Relaxed crystal structures

Ni5Al2 (Cccm), relaxed in r2SCAN:
{"group": "Cccm", "cell": {"a": 5.806, "b": 10.915, "c": 5.063}, "sites": [["Ni", "4a", 0, 0, 0.25], ["Ni", "8h", 0, 0.2317, 0.25], ["Ni", "8l", 0.2177, 0.3815, 0], ["Al", "8l", 0.2006, 0.6072, 0]]}

Ca3Ni3Al (Cmcm), relaxed in r2SCAN:
{"group": "Cmcm", "cell": {"a": 4.078, "b": 10.553, "c": 13.027}, "sites": [["Ca", "4c", 0, 0.0079, 0.25], ["Ca", "8f", 0, 0.2779, 0.6067], ["Ni", "4c", 0, 0.3286, 0.25], ["Ni", "8f", 0, 0.4342, 0.0866], ["Al", "4a", 0, 0, 0]]}

Ni6AlSn (P4/mmm), relaxed in r2SCAN:
{"group": "P4/mmm", "cell": {"a": 3.62, "c": 7.176}, "sites": [["Ni", "1a", 0, 0, 0], ["Ni", "1b", 0, 0, 0.5], ["Ni", "4i", 0, 0.5, 0.236], ["Al", "1c", 0.5, 0.5, 0], ["Sn", "1d", 0.5, 0.5, 0.5]]}

Ni7Al3 (C2/m), relaxed in r2SCAN:
{"group": "C2/m", "cell": {"a": 12.776, "b": 3.634, "c": 4.957, "beta": 105.63}, "sites": [["Ni", "2a", 0, 0, 0], ["Ni", "4i", 0.2026, 0, 0.6157], ["Ni", "4i", 0.3958, 0, 0.1795], ["Ni", "4i", 0.4019, 0, 0.683], ["Al", "2c", 0, 0, 0.5], ["Al", "4i", 0.1944, 0, 0.1217]]}

Ni6AlSn (Fm-3m), relaxed in r2SCAN:
{"group": "Fm-3m", "cell": {"a": 7.226}, "sites": [["Al", "4a", 0, 0, 0], ["Sn", "4b", 0.5, 0.5, 0.5], ["Ni", "24d", 0, 0.25, 0.25]]}
